Relaxed structures from a DFT study of interstitial O in amorphous In-Ga-Zn oxide (In:Ga:Zn = 2:1:2)

They can include metastable forms and reference structures, such as a clean host or a free molecule. Learned potentials proposed many of the starting structures, and made any amorphous part.

A periodic cell (Ga14In28O92Zn28), relaxed in r2SCAN:
162
Lattice="12.712 0 0 0 12.712 0 0 0 12.712" pbc="T T T"
In 6.543 3.389 0.031
Ga 1.778 4.279 0.017
O 12.186 8.361 0.01
O 2.447 2.528 0.075
O 8.031 7.489 0.279
In 0.586 11.885 0.329
In 8.955 5.636 0.353
O 7.876 1.864 0.557
O 10.188 0.295 0.68
O 9.962 3.497 0.737
O 0.371 5.54 0.706
Zn 11.809 3.844 0.776
Zn 3.679 6.286 0.785
O 5.145 2.089 1.049
In 1.381 8.801 0.972
O 9.798 9.835 0.984
Zn 6.275 8.191 1.185
O 5.446 6.441 1.361
Zn 3.679 11.256 1.484
O 6.863 11.53 1.52
O 2.74 4.754 1.638
O 10.489 6.617 1.576
Ga 10.759 8.45 1.649
O 0.099 0.666 1.697
O 7.408 4.535 1.731
Zn 6.228 0.614 1.844
O 1.785 10.814 1.817
O 4.525 9.535 1.922
Zn 3.741 3.099 2.005
Zn 8.356 10.426 2.11
In 8.709 2.947 2.379
In 11.01 0.093 2.575
O 12.576 3.492 2.581
O 1.837 7.452 2.553
O 12.259 9.147 2.613
Ga 0.918 1.959 2.746
In 1.062 5.347 2.81
Ga 6.13 5.562 2.795
O 7.02 9.15 2.777
O 4.715 12.218 2.824
O 2.674 1.856 2.987
Ga 5.772 10.621 3.227
O 7.205 1.664 3.323
O 9.532 11.524 3.252
O 5.095 4.026 3.359
In 3.59 8.391 3.398
Zn 10.473 6.315 3.579
O 9.874 8.411 3.619
O 9.964 1.578 3.665
O 9.69 4.436 3.657
Zn 1.351 10.772 3.679
Ga 0.363 8.046 3.861
Zn 3.576 0.476 4.039
O 12.389 6.373 3.98
O 4.644 6.728 4.001
O 7.262 6.32 4.115
Zn 8.017 8.217 4.128
O 12.236 11.637 4.119
Ga 5.923 2.622 4.289
In 8.375 0.185 4.505
O 0.201 1.712 4.49
In 11.125 3.136 4.544
O 2.048 4.605 4.488
In 10.699 10.164 4.487
Zn 3.834 5.05 4.612
O 1.789 9.043 4.598
O 4.688 9.739 4.566
O 6.931 11.396 4.551
O 2.225 12.069 4.882
O 4.772 1.517 5.131
Ga 0.587 0.075 5.227
In 8.36 4.983 5.37
Zn 1.466 3.326 5.638
O 6.841 3.526 5.57
O 12.029 8.752 5.625
In 5.813 7.147 5.744
O 10.08 6.258 5.777
O 9.553 11.267 5.919
O 7.377 8.645 6.007
O 9.569 3.443 6.225
O 12.264 3.678 6.205
O 4.541 5.394 6.393
In 3.933 10.184 6.379
O 7.676 0.652 6.475
Zn 1.13 8.738 6.483
In 7.38 10.77 6.504
Zn 5.696 0.694 6.599
Ga 10.952 7.637 6.629
O 12.601 12.7 6.895
O 7.287 5.923 7.041
O 4.557 8.231 7.028
Zn 10.613 12.36 7.023
O 1.775 2.178 7.089
O 5.379 11.497 7.159
Zn 8.614 2.148 7.348
In 5.826 4.03 7.319
O 2.108 10.195 7.312
In 10.755 4.717 7.386
Zn 8.044 7.64 7.639
O 9.754 8.632 7.6
O 1.669 7.348 7.66
In 12.487 2.147 7.784
O 10.424 1.403 7.933
O 4.856 2.13 7.897
In 3.687 6.563 7.98
O 11.571 6.601 8.047
Ga 3.088 1.663 8.249
O 7.992 10.701 8.516
In 0.979 11.715 8.462
O 2.899 12.582 8.528
O 7.374 3.094 8.592
O 2.58 4.926 8.737
Ga 9.714 10.081 8.706
O 10.951 11.402 8.725
In 0.693 5.793 8.756
O 12.228 3.966 8.914
Zn 2.336 9.049 9.016
Zn 4.624 11.708 9.016
O 9.623 4.936 9.141
O 5.437 5.157 9.134
O 0.142 0.844 9.499
Zn 6.168 1.89 9.509
O 0.648 9.936 9.479
In 7.569 5.093 9.58
O 8.113 7.249 9.619
Zn 10.204 6.79 9.714
O 3.439 7.603 9.809
In 10.769 0.501 9.865
O 5.876 0.091 9.986
O 2.866 2.29 10
O 3.787 10.232 9.961
Zn 7.541 11.897 10.015
In 3.911 4.137 10.163
O 10.963 8.599 10.315
Zn 10.965 4.05 10.497
O 9.765 9.454 10.53
O 0.421 6.696 10.645
O 9.023 0.172 10.91
O 10.635 2.249 11.048
In 1.086 1.906 11.063
O 5.305 2.772 11.106
Zn 2.241 6.847 11.104
Ga 12.46 9.659 11.076
Zn 4.259 8.69 11.179
Zn 2.857 11.216 11.249
In 7.771 8.524 11.263
O 10.589 5.781 11.525
O 7.766 10.632 11.529
O 7.698 4.67 11.605
O 3.08 5.186 11.744
O 11.728 11.31 11.686
O 1.925 0.124 11.758
O 0.203 3.583 11.836
O 1.371 10.117 12.032
In 4.008 1.296 12.074
O 5.845 8.973 12.091
Ga 12.104 6.569 12.206
In 9.67 11.287 12.233
Ga 9.501 1.731 12.4
Zn 6.084 10.927 12.539
O 4.365 11.936 12.465
O 2.949 7.859 12.619

A periodic cell (Ga14In28O92Zn28), relaxed in HSE06:
162
Lattice="12.712 0 0 0 12.712 0 0 0 12.712" pbc="T T T"
In 6.566 3.364 0.03
Ga 1.783 4.263 0.014
O 2.468 2.521 0.058
O 12.217 8.348 0.06
In 8.964 5.636 0.341
O 8.007 7.457 0.256
In 0.594 11.875 0.333
O 7.897 1.862 0.557
O 10.202 0.29 0.677
O 9.967 3.494 0.741
O 0.375 5.523 0.692
Zn 11.816 3.835 0.767
Zn 3.692 6.264 0.775
In 1.44 8.789 0.927
O 9.773 9.818 0.97
O 5.161 2.105 1.072
Zn 6.261 8.184 1.182
O 5.434 6.443 1.409
Zn 3.68 11.245 1.492
O 6.855 11.53 1.526
O 2.73 4.749 1.633
O 10.468 6.631 1.567
Ga 10.773 8.455 1.626
O 0.102 0.63 1.721
O 7.41 4.52 1.724
O 1.772 10.786 1.796
Zn 6.218 0.608 1.88
O 4.496 9.521 1.937
Zn 3.743 3.11 2.035
Zn 8.346 10.42 2.115
In 8.716 2.948 2.374
O 1.817 7.477 2.531
In 10.999 0.095 2.576
O 12.589 3.49 2.563
Ga 0.904 1.952 2.744
O 12.181 9.189 2.679
In 1.056 5.346 2.797
Ga 6.149 5.534 2.795
O 6.999 9.152 2.777
O 4.709 12.21 2.829
O 2.659 1.859 2.981
Ga 5.758 10.613 3.236
O 9.528 11.528 3.247
O 7.217 1.674 3.332
O 5.1 4.031 3.383
In 3.571 8.396 3.421
Zn 10.46 6.326 3.569
O 9.835 8.396 3.647
O 9.961 1.578 3.659
O 9.681 4.431 3.665
Zn 1.315 10.774 3.663
Ga 0.346 8.052 3.838
O 12.385 6.38 3.945
Zn 3.565 0.481 4.038
O 7.242 6.304 4.125
O 4.611 6.756 4.056
Zn 7.982 8.217 4.137
O 12.203 11.653 4.121
Ga 5.937 2.626 4.304
In 8.372 0.172 4.493
O 0.181 1.728 4.488
O 2.041 4.613 4.474
In 10.701 10.143 4.455
In 11.092 3.132 4.558
Zn 3.824 5.064 4.632
O 1.763 9.04 4.581
O 4.649 9.767 4.566
O 6.936 11.384 4.553
O 2.181 12.092 4.835
O 4.791 1.503 5.117
Ga 0.558 0.084 5.21
In 8.357 4.99 5.38
Zn 1.421 3.328 5.606
O 6.838 3.54 5.584
O 12.015 8.747 5.64
O 10.077 6.246 5.798
In 5.811 7.118 5.764
O 9.566 11.241 5.907
O 7.351 8.642 6.022
O 9.562 3.46 6.231
O 12.236 3.671 6.201
O 7.694 0.655 6.448
O 4.529 5.379 6.427
In 3.98 10.148 6.411
Zn 1.129 8.752 6.473
In 7.403 10.759 6.495
Zn 5.712 0.68 6.585
Ga 10.942 7.636 6.634
O 12.615 12.702 6.892
O 7.273 5.931 7.034
O 4.569 8.208 7.038
Zn 10.626 12.343 7.016
O 1.767 2.211 7.09
O 5.401 11.483 7.156
Zn 8.613 2.153 7.34
In 5.836 4.035 7.336
O 2.139 10.198 7.297
In 10.75 4.726 7.387
O 1.654 7.345 7.646
O 9.754 8.607 7.638
Zn 8.024 7.644 7.66
In 12.491 2.16 7.784
O 10.438 1.407 7.912
O 4.862 2.134 7.883
In 3.651 6.569 7.968
O 11.568 6.6 8.049
Ga 3.09 1.685 8.226
In 1.01 11.739 8.432
O 7.999 10.691 8.502
O 2.908 12.606 8.515
O 7.378 3.093 8.597
Ga 9.715 10.081 8.705
O 10.927 11.416 8.732
O 2.571 4.969 8.79
In 0.68 5.811 8.764
O 12.221 3.981 8.898
Zn 2.341 9.077 9.012
Zn 4.637 11.727 9.009
O 9.613 4.947 9.133
O 5.458 5.122 9.162
O 0.138 0.858 9.492
Zn 6.152 1.898 9.513
O 0.654 9.984 9.46
In 7.575 5.082 9.604
O 8.103 7.247 9.644
Zn 10.202 6.8 9.711
In 10.763 0.531 9.836
O 3.445 7.625 9.783
O 5.912 0.086 9.963
O 2.866 2.313 9.97
O 3.794 10.255 9.96
Zn 7.569 11.887 10.012
In 3.918 4.13 10.169
O 10.976 8.607 10.364
Zn 10.953 4.056 10.481
O 9.8 9.441 10.522
O 0.445 6.707 10.652
O 9.059 0.151 10.908
In 1.118 1.9 11.043
O 10.607 2.259 11.031
O 5.298 2.756 11.129
Zn 2.282 6.819 11.076
Ga 12.48 9.682 11.059
Zn 4.277 8.7 11.155
Zn 2.864 11.239 11.247
In 7.782 8.532 11.277
O 10.606 5.787 11.524
O 7.787 10.627 11.531
O 7.709 4.651 11.615
O 3.094 5.165 11.749
O 11.742 11.285 11.729
O 1.907 0.125 11.766
O 0.224 3.548 11.838
O 1.388 10.106 12.009
In 4.026 1.305 12.125
O 5.855 8.983 12.086
Ga 12.123 6.574 12.204
In 9.688 11.283 12.235
Ga 9.518 1.725 12.404
Zn 6.098 10.934 12.54
O 4.364 11.956 12.473
O 2.982 7.839 12.593

A periodic cell (Ga14In28O92Zn28, charge -1, net moment 1 μB), relaxed in r2SCAN:
162
Lattice="12.712 0 0 0 12.712 0 0 0 12.712" pbc="T T T"
Ga 1.884 4.301 0.007
In 8.999 5.596 0.31
In 0.469 11.887 0.265
O 7.833 7.332 0.372
O 7.993 1.874 0.607
O 10.034 3.541 0.744
O 0.394 5.541 0.675
O 10.34 0.377 0.764
Zn 11.902 3.826 0.803
Zn 3.549 6.419 0.922
In 1.328 8.767 0.906
O 9.74 9.75 0.974
O 7.442 11.694 1.011
O 5.254 2.068 1.138
Zn 6.169 8.266 1.293
Zn 3.741 11.126 1.438
Ga 10.823 8.393 1.455
O 7.401 4.511 1.641
O 10.415 6.606 1.579
O 0.18 0.634 1.674
Zn 6.54 0.565 1.738
O 2.716 4.607 1.657
O 1.827 10.761 1.734
O 5.183 6.673 1.917
Zn 3.91 3.184 2.102
O 4.552 9.497 2.084
Zn 8.374 10.371 2.224
O 2.096 7.277 2.276
In 8.78 2.972 2.4
O 12.312 8.964 2.484
O 12.638 3.47 2.639
O 4.981 12.145 2.642
In 11.15 0.133 2.699
O 2.736 1.768 2.659
Ga 0.965 1.911 2.792
In 1.12 5.353 2.832
Ga 6.3 5.52 2.776
O 6.979 9.243 2.891
O 9.59 11.543 3.23
O 7.264 1.686 3.316
O 5.157 4.118 3.446
In 3.565 8.27 3.421
Ga 5.702 10.579 3.466
Zn 10.37 6.324 3.568
Zn 1.355 10.648 3.585
Zn 3.726 0.497 3.707
O 9.988 1.594 3.68
O 9.715 4.397 3.684
O 9.758 8.393 3.757
O 12.348 6.312 3.912
Ga 0.124 8.039 4.011
O 7.401 6.239 4.053
O 12.279 11.443 4.069
O 0.064 1.43 4.342
Ga 5.962 2.624 4.278
Zn 7.873 8.137 4.264
O 2.218 4.647 4.447
O 1.724 8.888 4.445
In 8.453 0.221 4.488
In 11.23 3.124 4.539
In 10.623 10.131 4.537
O 6.966 11.455 4.572
O 2.321 12.165 4.636
O 4.457 9.959 4.747
Zn 3.998 5.22 4.835
O 4.458 7.072 4.799
O 4.815 1.424 4.996
Ga 0.572 12.556 5.254
In 8.338 4.935 5.434
O 6.847 3.462 5.618
O 11.953 8.684 5.589
O 10.081 6.164 5.774
Zn 1.722 3.694 5.91
O 9.591 11.356 5.893
O 7.21 8.81 6.063
O 9.634 3.377 6.242
O 12.371 3.711 6.185
In 5.121 8.479 6.174
In 3.347 11.138 6.268
Zn 5.81 0.648 6.482
O 7.78 0.623 6.48
Zn 1.509 8.726 6.493
O 1.197 10.702 6.52
Ga 10.859 7.606 6.604
In 7.516 10.896 6.57
O 4.067 4.729 6.689
O 12.443 0.225 6.812
O 1.823 2.234 7.056
O 5.427 11.495 7.091
Zn 10.509 12.445 7.11
O 3.444 9.253 7.207
O 7.428 5.648 7.325
Zn 8.691 2.129 7.437
In 5.806 3.858 7.39
In 10.786 4.716 7.371
O 1.823 7.082 7.484
O 9.588 8.572 7.482
Zn 7.734 7.608 7.681
O 4.97 1.868 7.825
In 12.511 2.151 7.767
O 5.659 7.339 7.858
Ga 3.162 1.502 8.046
O 2.902 12.36 8.046
O 10.41 1.389 8.148
O 11.552 6.644 8.052
In 3.815 6.212 8.18
In 0.655 11.607 8.322
O 8.299 10.736 8.512
O 7.396 2.959 8.64
In 0.682 5.825 8.731
O 11.1 11.332 8.673
Ga 9.935 9.87 8.766
O 12.252 3.961 8.904
Zn 4.714 11.594 8.937
Zn 2.555 9.068 8.972
O 9.66 4.923 9.132
O 5.385 4.85 9.286
O 2.49 4.959 9.269
O 0.775 9.821 9.393
O 0.216 0.77 9.477
Zn 6.214 1.69 9.498
In 7.585 5.03 9.519
Zn 10.208 6.894 9.703
O 8.147 7.231 9.686
O 2.976 2.038 9.775
O 3.603 7.619 9.764
In 10.87 0.375 10.024
O 3.79 10.302 10.027
Zn 7.731 11.856 9.957
O 5.979 12.584 10.006
O 10.682 8.874 10.163
In 3.885 3.872 10.439
Zn 10.88 4.013 10.418
O 0.509 6.754 10.611
Ga 12.293 9.65 10.906
O 9.029 0.232 11.005
In 1.253 1.883 10.951
Zn 2.381 6.768 10.989
O 10.773 2.234 11.092
O 5.433 2.501 11.13
Zn 4.286 8.741 11.213
O 8.025 10.418 11.301
Zn 2.748 11.193 11.274
In 7.748 8.383 11.353
O 10.62 5.794 11.469
O 7.771 4.601 11.558
O 11.563 11.374 11.57
O 1.986 0.147 11.889
O 3.266 5.316 11.912
O 0.37 3.439 11.975
O 1.163 10.15 11.974
Ga 12.181 6.518 12.109
In 4.146 1.14 12.232
O 2.862 2.745 12.247
O 5.876 9.037 12.16
Zn 6.261 10.979 12.339
Ga 9.63 1.778 12.448
O 2.949 7.987 12.502
In 9.471 11.432 12.492
O 4.445 11.808 12.457
O 12.088 8.321 12.601
In 6.622 3.3 12.677

A periodic cell (Ga14In28O92Zn28, charge -1, net moment 1 μB), relaxed in HSE06:
162
Lattice="12.712 0 0 0 12.712 0 0 0 12.712" pbc="T T T"
Ga 1.884 4.281 0.004
In 8.994 5.605 0.296
O 7.842 7.337 0.349
In 0.48 11.881 0.272
O 7.997 1.883 0.6
O 10.032 3.537 0.746
O 0.39 5.523 0.662
O 10.331 0.371 0.765
Zn 11.902 3.817 0.799
Zn 3.546 6.409 0.923
In 1.334 8.762 0.907
O 9.768 9.773 0.988
O 7.443 11.7 1.011
O 5.265 2.086 1.143
Zn 6.167 8.257 1.295
Ga 10.84 8.397 1.431
Zn 3.747 11.12 1.449
O 7.409 4.508 1.632
O 2.705 4.597 1.65
O 10.389 6.625 1.576
O 0.168 0.591 1.703
Zn 6.541 0.569 1.749
O 1.83 10.747 1.742
O 5.201 6.647 1.889
Zn 3.903 3.183 2.127
O 4.548 9.486 2.099
Zn 8.379 10.38 2.22
O 2.095 7.276 2.277
In 8.781 2.979 2.393
O 12.316 8.961 2.474
O 12.642 3.464 2.63
In 11.124 0.123 2.693
O 2.723 1.759 2.659
O 4.977 12.138 2.656
Ga 0.951 1.902 2.782
In 1.118 5.348 2.82
Ga 6.308 5.51 2.77
O 6.979 9.252 2.888
O 7.279 1.694 3.319
O 9.585 11.549 3.251
In 3.543 8.284 3.423
O 5.166 4.118 3.452
Ga 5.701 10.577 3.475
Zn 10.366 6.319 3.558
Zn 1.335 10.652 3.591
Zn 3.717 0.498 3.721
O 9.989 1.587 3.677
O 9.708 4.387 3.687
O 9.753 8.407 3.796
O 12.351 6.314 3.886
Ga 0.114 8.039 3.999
O 7.404 6.23 4.051
O 12.265 11.453 4.084
Ga 5.978 2.631 4.283
Zn 7.866 8.137 4.261
O 0.073 1.455 4.351
O 2.212 4.649 4.438
O 1.714 8.882 4.44
In 8.445 0.219 4.491
In 11.2 3.12 4.539
In 10.615 10.137 4.552
O 6.975 11.447 4.576
O 2.31 12.159 4.657
Zn 3.985 5.231 4.843
O 4.454 7.088 4.78
O 4.452 9.964 4.752
O 4.832 1.426 4.981
Ga 0.566 12.584 5.24
In 8.326 4.949 5.456
O 6.848 3.472 5.624
O 11.951 8.678 5.576
O 10.079 6.158 5.777
Zn 1.649 3.668 5.858
O 9.587 11.352 5.902
O 7.192 8.811 6.079
O 9.626 3.393 6.245
O 12.339 3.691 6.175
In 5.12 8.475 6.153
In 3.339 11.123 6.281
O 7.783 0.628 6.468
Zn 5.807 0.654 6.485
Zn 1.522 8.705 6.49
Ga 10.87 7.596 6.592
O 1.218 10.672 6.55
In 7.51 10.898 6.57
O 4.113 4.779 6.695
O 12.457 0.219 6.812
O 1.809 2.244 7.051
O 5.426 11.498 7.081
Zn 10.52 12.438 7.114
O 3.469 9.236 7.204
O 7.406 5.666 7.325
Zn 8.686 2.138 7.433
In 5.819 3.882 7.395
In 10.776 4.717 7.371
O 1.817 7.058 7.485
O 9.616 8.569 7.482
Zn 7.78 7.606 7.672
O 4.962 1.892 7.812
In 12.508 2.148 7.767
O 5.64 7.348 7.88
Ga 3.157 1.518 8.03
O 11.56 6.63 8.035
O 2.908 12.376 8.032
O 10.418 1.39 8.139
In 3.778 6.2 8.193
In 0.658 11.613 8.313
O 8.31 10.723 8.498
O 7.392 2.97 8.64
In 0.676 5.816 8.736
O 11.108 11.34 8.681
Ga 9.95 9.872 8.759
O 12.239 3.961 8.882
Zn 4.722 11.605 8.933
Zn 2.58 9.09 8.976
O 9.655 4.94 9.126
O 5.38 4.848 9.295
O 2.477 4.945 9.271
O 0.802 9.863 9.414
O 0.215 0.778 9.475
Zn 6.191 1.71 9.496
In 7.585 5.038 9.509
Zn 10.213 6.902 9.703
O 8.147 7.244 9.691
O 2.969 2.057 9.755
O 3.595 7.615 9.758
In 10.876 0.391 10.016
O 3.804 10.315 10.039
Zn 7.747 11.839 9.954
O 6.007 12.588 9.976
O 10.712 8.886 10.15
In 3.883 3.871 10.437
Zn 10.862 4.013 10.402
O 0.509 6.731 10.606
In 1.275 1.871 10.941
Ga 12.305 9.676 10.902
O 9.056 0.205 10.997
Zn 2.383 6.76 10.991
O 10.745 2.237 11.084
O 5.427 2.504 11.145
Zn 4.276 8.733 11.216
In 7.727 8.384 11.345
O 8.033 10.406 11.309
Zn 2.744 11.199 11.278
O 10.621 5.795 11.473
O 7.759 4.616 11.552
O 11.58 11.379 11.587
O 1.971 0.147 11.894
O 3.254 5.298 11.909
O 0.384 3.395 11.988
O 1.165 10.148 11.992
Ga 12.187 6.511 12.102
O 2.872 2.733 12.233
O 5.873 9.039 12.157
In 4.16 1.155 12.267
Zn 6.263 10.978 12.349
Ga 9.635 1.773 12.455
O 2.942 7.979 12.506
In 9.485 11.425 12.481
O 4.444 11.833 12.469
O 12.103 8.307 12.602
In 6.637 3.3 12.669

A periodic cell (Ga14In28O92Zn28, charge -2), relaxed in r2SCAN:
162
Lattice="12.712 0 0 0 12.712 0 0 0 12.712" pbc="T T T"
Ga 1.883 4.299 0.014
In 8.997 5.59 0.314
O 7.834 7.332 0.349
In 0.456 11.882 0.253
O 7.996 1.862 0.61
O 0.397 5.538 0.698
O 10.339 0.354 0.772
O 10.05 3.515 0.762
Zn 11.913 3.821 0.831
Zn 3.55 6.421 0.943
In 1.306 8.758 0.915
O 9.741 9.747 0.976
O 7.438 11.679 0.995
O 5.252 2.064 1.132
Zn 6.173 8.252 1.284
Zn 3.747 11.113 1.421
Ga 10.806 8.382 1.473
O 7.411 4.498 1.642
O 10.402 6.593 1.6
O 0.181 0.629 1.667
Zn 6.546 0.556 1.726
O 2.728 4.615 1.659
O 1.825 10.763 1.707
O 5.207 6.648 1.901
Zn 3.918 3.188 2.107
O 4.552 9.49 2.08
Zn 8.373 10.363 2.226
O 2.086 7.28 2.311
In 8.783 2.961 2.411
O 12.307 8.96 2.48
O 4.99 12.136 2.622
In 11.153 0.121 2.708
O 2.742 1.776 2.665
O 12.664 3.458 2.656
Ga 0.969 1.882 2.812
Ga 6.313 5.506 2.785
In 1.139 5.344 2.855
O 6.979 9.231 2.879
O 9.582 11.535 3.231
O 7.259 1.668 3.306
In 3.554 8.295 3.439
O 5.165 4.11 3.456
Ga 5.706 10.57 3.461
Zn 10.378 6.305 3.589
Zn 1.348 10.672 3.552
Zn 3.742 0.493 3.685
O 9.984 1.579 3.682
O 9.734 4.372 3.692
O 9.756 8.392 3.742
O 12.361 6.313 3.911
Ga 0.13 8.039 4.004
O 7.429 6.211 4.054
O 12.262 11.424 4.051
O 0.047 1.384 4.342
Ga 5.962 2.607 4.281
Zn 7.861 8.121 4.271
O 1.708 8.928 4.437
In 8.45 0.211 4.492
O 2.251 4.668 4.471
In 10.612 10.12 4.544
In 11.241 3.093 4.561
O 6.969 11.445 4.567
O 2.314 12.182 4.592
O 4.447 9.988 4.74
O 4.479 7.113 4.797
Zn 4.026 5.264 4.867
O 4.821 1.397 4.997
Ga 0.55 12.49 5.291
In 8.369 4.906 5.451
O 6.884 3.411 5.609
O 11.963 8.678 5.593
O 10.121 6.151 5.756
Zn 1.748 3.718 5.933
O 9.592 11.358 5.893
O 7.198 8.799 6.029
O 9.691 3.341 6.245
O 12.4 3.728 6.183
In 5.07 8.537 6.224
In 3.336 11.21 6.234
O 7.793 0.618 6.482
Zn 5.83 0.659 6.503
Zn 1.451 8.798 6.473
O 1.115 10.827 6.456
Ga 10.848 7.606 6.614
In 7.517 10.854 6.562
O 4.131 4.779 6.71
O 12.393 0.279 6.812
O 1.837 2.248 7.063
O 5.429 11.499 7.085
Zn 10.477 12.463 7.127
O 3.325 9.36 7.163
O 7.539 5.51 7.334
Zn 8.699 2.128 7.44
In 5.876 3.908 7.388
In 10.803 4.716 7.382
O 1.818 7.178 7.512
O 9.576 8.582 7.46
Zn 7.548 7.491 7.668
O 4.984 1.9 7.823
In 12.518 2.17 7.77
O 5.58 7.548 7.915
O 2.899 12.388 8.033
Ga 3.18 1.528 8.051
O 11.56 6.643 8.056
O 10.4 1.397 8.184
In 3.934 6.285 8.23
In 0.637 11.645 8.319
O 8.309 10.761 8.503
O 7.416 2.921 8.666
In 0.731 5.852 8.712
Ga 9.929 9.858 8.744
O 11.09 11.336 8.674
O 12.309 3.968 8.91
Zn 2.526 9.046 8.938
Zn 4.708 11.57 8.922
O 9.733 4.883 9.173
O 2.543 4.969 9.199
O 5.437 4.87 9.313
O 0.759 9.855 9.372
O 0.216 0.781 9.481
Zn 6.202 1.683 9.498
In 7.656 4.984 9.514
Zn 10.219 6.88 9.702
O 8.168 7.191 9.678
O 2.984 2.046 9.788
O 3.509 7.627 9.825
In 10.863 0.369 10.031
O 3.773 10.301 10.014
Zn 7.724 11.857 9.953
O 5.964 12.574 10.005
O 10.684 8.872 10.152
In 3.893 3.897 10.414
Zn 10.964 3.998 10.449
O 0.481 6.721 10.619
Ga 12.282 9.661 10.882
O 9.019 0.226 11.014
In 1.249 1.892 10.953
Zn 2.332 6.78 11.049
O 10.8 2.211 11.116
O 5.42 2.508 11.13
Zn 4.268 8.736 11.202
Zn 2.724 11.187 11.249
In 7.718 8.36 11.314
O 8.011 10.4 11.287
O 10.616 5.78 11.501
O 7.793 4.574 11.566
O 11.551 11.375 11.563
O 1.968 0.137 11.873
O 3.254 5.308 11.906
O 0.358 3.461 11.962
O 1.142 10.134 11.963
Ga 12.17 6.509 12.131
In 4.139 1.142 12.22
O 5.86 9.026 12.15
O 2.837 2.729 12.269
Zn 6.252 10.969 12.321
O 4.438 11.809 12.443
Ga 9.643 1.769 12.465
O 2.944 7.988 12.549
In 9.453 11.42 12.489
O 12.073 8.307 12.617
In 6.626 3.289 12.675

A periodic cell (Ga14In28O92Zn28, charge -2), relaxed in HSE06:
162
Lattice="12.712 0 0 0 12.712 0 0 0 12.712" pbc="T T T"
Ga 1.887 4.272 0.016
In 8.995 5.598 0.305
O 7.841 7.333 0.327
In 0.463 11.873 0.255
O 8.002 1.866 0.606
O 0.393 5.512 0.687
O 10.336 0.346 0.776
O 10.052 3.503 0.769
Zn 11.918 3.804 0.829
Zn 3.547 6.412 0.949
In 1.308 8.748 0.908
O 9.768 9.762 0.985
O 7.446 11.68 0.995
O 5.266 2.08 1.144
Zn 6.174 8.242 1.289
Ga 10.829 8.379 1.436
Zn 3.755 11.103 1.428
O 7.423 4.491 1.639
O 10.368 6.61 1.606
O 0.174 0.58 1.694
Zn 6.554 0.556 1.742
O 2.719 4.606 1.657
O 1.827 10.743 1.7
O 5.229 6.618 1.87
Zn 3.912 3.189 2.138
O 4.548 9.477 2.096
Zn 8.384 10.362 2.225
O 2.086 7.279 2.308
In 8.788 2.962 2.408
O 12.306 8.957 2.472
O 4.992 12.126 2.632
In 11.136 0.108 2.71
O 2.731 1.768 2.667
O 12.672 3.443 2.653
Ga 0.958 1.862 2.811
In 1.136 5.339 2.844
Ga 6.323 5.494 2.782
O 6.98 9.238 2.878
O 9.578 11.537 3.25
O 7.277 1.675 3.314
In 3.527 8.313 3.445
O 5.176 4.108 3.463
Ga 5.708 10.565 3.471
Zn 1.327 10.678 3.542
Zn 10.373 6.305 3.586
Zn 3.741 0.493 3.693
O 9.985 1.57 3.681
O 9.732 4.357 3.698
O 9.746 8.401 3.805
O 12.364 6.316 3.885
Ga 0.116 8.042 3.995
O 7.429 6.202 4.057
O 12.246 11.423 4.062
O 0.05 1.384 4.349
Ga 5.981 2.614 4.288
Zn 7.849 8.123 4.283
O 1.693 8.93 4.428
In 8.447 0.206 4.498
O 2.245 4.67 4.462
In 11.22 3.079 4.561
In 10.602 10.123 4.562
O 6.974 11.441 4.574
O 2.31 12.176 4.597
O 4.444 9.993 4.745
O 4.462 7.129 4.779
Zn 4.011 5.277 4.883
O 4.839 1.401 4.984
Ga 0.546 12.487 5.292
In 8.367 4.912 5.461
O 6.884 3.427 5.616
O 11.967 8.67 5.591
O 10.123 6.141 5.761
Zn 1.685 3.694 5.885
O 9.588 11.356 5.902
O 7.176 8.806 6.044
O 12.373 3.707 6.17
In 5.054 8.534 6.212
In 3.329 11.211 6.237
O 9.684 3.356 6.253
O 7.798 0.628 6.47
Zn 5.831 0.663 6.503
Zn 1.442 8.8 6.466
O 1.114 10.841 6.459
Ga 10.848 7.599 6.605
In 7.511 10.851 6.562
O 4.165 4.812 6.721
O 12.395 0.286 6.813
O 1.824 2.259 7.059
O 3.319 9.365 7.147
O 5.426 11.504 7.076
Zn 10.481 12.459 7.136
O 7.536 5.513 7.341
Zn 8.696 2.136 7.442
In 5.885 3.921 7.394
In 10.801 4.72 7.379
O 1.814 7.185 7.524
O 9.597 8.581 7.464
Zn 7.516 7.488 7.681
O 4.978 1.915 7.814
In 12.514 2.172 7.77
O 5.551 7.554 7.901
Ga 3.176 1.546 8.036
O 11.567 6.633 8.041
O 2.901 12.408 8.018
O 10.404 1.401 8.184
In 3.932 6.287 8.242
In 0.641 11.67 8.307
O 8.322 10.761 8.489
O 7.41 2.93 8.67
In 0.733 5.858 8.709
Ga 9.941 9.864 8.733
O 11.098 11.345 8.684
O 12.301 3.976 8.884
Zn 2.55 9.058 8.934
Zn 4.717 11.58 8.919
O 9.726 4.898 9.163
O 2.547 4.991 9.213
O 5.441 4.865 9.323
O 0.789 9.907 9.374
O 0.214 0.794 9.478
Zn 6.18 1.699 9.502
In 7.658 4.983 9.518
Zn 10.218 6.89 9.691
O 8.159 7.199 9.687
O 2.973 2.08 9.765
O 3.513 7.633 9.827
In 10.867 0.385 10.028
O 3.783 10.314 10.023
Zn 7.741 11.843 9.952
O 5.99 12.577 9.981
O 10.717 8.887 10.137
In 3.897 3.899 10.41
Zn 10.948 3.999 10.43
O 0.492 6.693 10.616
In 1.272 1.879 10.947
Ga 12.294 9.704 10.852
O 9.043 0.203 11.012
Zn 2.35 6.755 11.038
O 10.774 2.217 11.11
O 5.414 2.512 11.149
Zn 4.257 8.739 11.214
Zn 2.711 11.19 11.244
In 7.698 8.362 11.31
O 8.022 10.388 11.292
O 10.618 5.776 11.503
O 7.788 4.581 11.569
O 11.566 11.389 11.569
O 1.95 0.13 11.87
O 3.251 5.28 11.91
O 0.375 3.419 11.973
O 1.131 10.125 11.967
Ga 12.182 6.49 12.119
O 5.859 9.031 12.152
In 4.157 1.154 12.262
O 2.843 2.705 12.267
Zn 6.256 10.97 12.33
Ga 9.651 1.763 12.476
O 2.934 7.973 12.548
In 9.462 11.414 12.484
O 4.438 11.832 12.455
O 12.089 8.276 12.627
In 6.642 3.286 12.676
